Relaxed structures: Cu(111) on AlF3(11−20) (rhombohedral trifluoride structure)

The metal film is strained to fit the substrate, and the learned potential PET-MAD placed it. DFT then relaxed the substrate's upper half and the film's two nearest planes, with the rest of the film rigid.

The substrate's slab alone (24 Al and 72 F atoms), relaxed in r2SCAN+rVV10:
96
Lattice="0.2838 4.9942 0 -20.8012 0 0 0 0 29.2651" pbc="T T F"
F -17.803 0.873 5.5
F -10.87 0.873 5.5
F -3.936 0.873 5.5
F -20.05 4.122 5.5
F -13.116 4.122 5.5
F -6.182 4.122 5.5
F -15.601 0 6.392
F -8.668 0 6.392
F -1.734 0 6.392
Al -17.349 0.057 6.85
Al -10.415 0.057 6.85
Al -3.481 0.057 6.85
Al -20.505 4.937 6.851
Al -13.571 4.937 6.851
Al -6.637 4.937 6.851
F -19.068 0 7.477
F -12.135 0 7.477
F -5.201 0 7.477
F -14.076 1.531 7.646
F -7.142 1.531 7.646
F -0.208 1.531 7.646
F -16.843 3.464 7.646
F -9.909 3.464 7.646
F -2.976 3.464 7.646
F -16.902 1.031 8.248
F -9.968 1.031 8.248
F -3.035 1.031 8.248
F -14.017 3.963 8.249
F -7.083 3.963 8.249
F -0.15 3.963 8.249
F -18.926 2.497 8.707
F -11.992 2.497 8.707
F -5.059 2.497 8.707
Al -20.653 2.47 9.167
Al -17.199 2.525 9.167
Al -13.719 2.47 9.167
Al -10.265 2.525 9.167
Al -6.786 2.47 9.167
Al -3.332 2.525 9.167
F -15.459 2.497 9.636
F -8.526 2.497 9.636
F -1.592 2.497 9.636
F -20.394 0.996 10.129
F -13.46 0.996 10.129
F -6.526 0.996 10.129
F -17.458 3.998 10.129
F -10.524 3.998 10.129
F -3.591 3.998 10.129
F -17.576 1.528 10.637
F -10.643 1.528 10.637
F -3.709 1.528 10.637
F -20.277 3.466 10.637
F -13.343 3.466 10.637
F -6.409 3.466 10.637
F -15.601 0 11.107
F -8.668 0 11.107
F -1.734 0 11.107
Al -17.339 0.032 11.578
Al -10.405 0.032 11.578
Al -3.472 0.032 11.578
Al -20.514 4.962 11.578
Al -13.58 4.962 11.578
Al -6.646 4.962 11.578
F -19.068 0 12.027
F -12.135 0 12.027
F -5.201 0 12.027
F -14.16 1.462 12.497
F -7.227 1.462 12.497
F -0.293 1.462 12.497
F -16.759 3.532 12.498
F -9.825 3.532 12.498
F -2.891 3.532 12.498
F -16.986 0.965 13.104
F -10.052 0.965 13.104
F -3.119 0.965 13.104
F -13.933 4.029 13.104
F -6.999 4.029 13.104
F -0.065 4.029 13.104
F -18.926 2.497 13.266
F -11.992 2.497 13.266
F -5.059 2.497 13.266
Al -20.646 2.438 13.893
Al -13.713 2.438 13.893
Al -6.779 2.438 13.893
Al -17.206 2.555 13.894
Al -10.273 2.555 13.894
Al -3.339 2.555 13.894
F -15.459 2.497 14.355
F -8.525 2.497 14.355
F -1.592 2.497 14.355
F -20.189 1.612 15.238
F -13.255 1.612 15.238
F -6.322 1.612 15.238
F -17.664 3.377 15.241
F -10.73 3.377 15.241
F -3.797 3.377 15.241

The strained film alone (72 Cu atoms), relaxed in r2SCAN+rVV10:
72
Lattice="0.2838 4.9942 0 -20.8012 0 0 0 0 29.2651" pbc="T T F"
Cu -4.221 0.231 17.634
Cu -8.828 0.509 17.634
Cu -13.435 0.786 17.634
Cu -18.041 1.063 17.634
Cu -1.847 1.341 17.634
Cu -6.454 1.618 17.634
Cu -11.06 1.896 17.634
Cu -15.667 2.173 17.634
Cu -20.274 2.451 17.634
Cu -4.079 2.728 17.634
Cu -8.686 3.006 17.634
Cu -13.293 3.283 17.634
Cu -17.9 3.561 17.634
Cu -1.705 3.838 17.634
Cu -6.312 4.115 17.634
Cu -10.918 4.393 17.634
Cu -15.525 4.67 17.634
Cu -20.132 4.948 17.634
Cu -1.096 0.047 19.632
Cu -5.703 0.325 19.632
Cu -10.309 0.602 19.632
Cu -14.916 0.879 19.632
Cu -19.523 1.157 19.632
Cu -3.328 1.434 19.632
Cu -7.935 1.712 19.632
Cu -12.542 1.989 19.632
Cu -17.148 2.267 19.632
Cu -0.954 2.544 19.632
Cu -5.561 2.822 19.632
Cu -10.168 3.099 19.632
Cu -14.774 3.377 19.632
Cu -19.381 3.654 19.632
Cu -3.186 3.932 19.632
Cu -7.793 4.209 19.632
Cu -12.4 4.486 19.632
Cu -17.007 4.764 19.632
Cu -2.577 0.141 21.646
Cu -7.184 0.419 21.646
Cu -11.791 0.696 21.646
Cu -16.397 0.974 21.646
Cu -0.203 1.251 21.646
Cu -4.81 1.529 21.646
Cu -9.416 1.806 21.646
Cu -14.023 2.084 21.646
Cu -18.63 2.361 21.646
Cu -2.435 2.639 21.646
Cu -7.042 2.916 21.646
Cu -11.649 3.193 21.646
Cu -16.256 3.471 21.646
Cu -0.061 3.748 21.646
Cu -4.668 4.026 21.646
Cu -9.274 4.303 21.646
Cu -13.881 4.581 21.646
Cu -18.488 4.858 21.646
Cu -4.113 0.234 23.702
Cu -8.72 0.511 23.702
Cu -13.326 0.789 23.702
Cu -17.933 1.066 23.702
Cu -1.739 1.344 23.702
Cu -6.345 1.621 23.702
Cu -10.952 1.899 23.702
Cu -15.559 2.176 23.702
Cu -20.165 2.454 23.702
Cu -3.971 2.731 23.702
Cu -8.578 3.008 23.702
Cu -13.184 3.286 23.702
Cu -17.791 3.563 23.702
Cu -1.597 3.841 23.702
Cu -6.203 4.118 23.702
Cu -10.81 4.396 23.702
Cu -15.417 4.673 23.702
Cu -20.023 4.951 23.702
